Relaxed structures from a DFT study of the etch step Cl2(g) → 2 Cl (each on 1 Ti) (Cl2 breaking its Cl-Cl bond) on bare C54-TiSi2(001)

They can include metastable forms and reference structures, such as a clean host or a free molecule. Learned potentials proposed many of the starting structures, and made any amorphous part.

A slab (64 Si and 32 Ti atoms), relaxed in r2SCAN+rVV10 with the first 48 atoms held:
96
Lattice="12.5473 0 0 -1.763 12.492 0 0 0 22.5" pbc="T T F"
Si 4.962 0.254 6
Ti 2.242 0.781 6
Si 12.07 1.307 6
Si 9.447 1.816 6
Ti 6.727 2.342 6
Si 4.008 2.869 6
Si 1.384 3.377 6
Ti 11.212 3.904 6
Si 8.493 4.43 6
Si 5.869 4.939 6
Ti 3.15 5.465 6
Si 0.43 5.992 6
Si 10.354 6.5 6
Ti 7.634 7.027 6
Si 4.915 7.553 6
Si 2.292 8.062 6
Ti -0.428 8.588 6
Si 9.4 9.115 6
Si 6.776 9.623 6
Ti 4.057 10.15 6
Si 1.338 10.676 6
Si -1.286 11.184 6
Ti 8.542 11.711 6
Si 5.822 12.238 6
Ti 0 0 8.127
Si 9.828 0.527 8.127
Si 7.204 1.035 8.127
Ti 4.485 1.562 8.127
Si 1.765 2.088 8.127
Si 11.689 2.596 8.127
Ti 8.97 3.123 8.127
Si 6.25 3.65 8.127
Si 3.627 4.158 8.127
Ti 0.907 4.684 8.127
Si 10.735 5.211 8.127
Si 8.112 5.719 8.127
Ti 5.392 6.246 8.127
Si 2.673 6.773 8.127
Si 0.049 7.281 8.127
Ti 9.877 7.808 8.127
Si 7.158 8.334 8.127
Si 4.534 8.842 8.127
Ti 1.815 9.369 8.127
Si -0.905 9.896 8.127
Si 9.019 10.404 8.127
Ti 6.299 10.931 8.127
Si 3.58 11.457 8.127
Si 0.956 11.965 8.127
Ti 6.273 -0.001 10.246
Ti 2.697 3.123 10.246
Ti -0.882 6.246 10.246
Ti 8.089 9.369 10.245
Si 3.537 0.579 10.29
Si 0.905 1.071 10.261
Ti 10.758 1.562 10.348
Si 8.063 2.052 10.262
Si 5.434 2.543 10.291
Si -0.042 3.703 10.29
Si 9.875 4.195 10.262
Ti 7.181 4.684 10.347
Si 4.485 5.175 10.261
Si 1.855 5.666 10.291
Si 8.929 6.826 10.291
Si 6.299 7.316 10.262
Ti 3.603 7.808 10.348
Si 0.908 8.298 10.261
Si 10.824 8.788 10.29
Si 5.353 9.949 10.291
Si 2.722 10.441 10.261
Ti 0.026 10.93 10.348
Si 9.878 11.421 10.261
Si 7.247 11.913 10.29
Si 11.29 0.034 12.392
Ti 8.608 0.734 12.389
Ti 0.361 2.388 12.389
Si 10.224 3.089 12.393
Si 7.711 3.158 12.392
Ti 5.026 3.855 12.389
Ti 9.333 5.515 12.389
Si 6.649 6.21 12.392
Si 4.139 6.282 12.392
Ti 1.452 6.98 12.388
Ti 5.756 8.635 12.388
Si 3.071 9.334 12.391
Si 0.558 9.406 12.391
Ti 10.42 10.1 12.388
Ti 2.179 11.759 12.388
Si -0.507 12.456 12.39
Si 5.854 1.178 12.467
Si 3.116 1.942 12.465
Si 2.267 4.303 12.464
Si -0.457 5.067 12.465
Si 11.247 7.425 12.465
Si 8.504 8.193 12.467
Si 7.666 10.55 12.464
Si 4.938 11.311 12.464
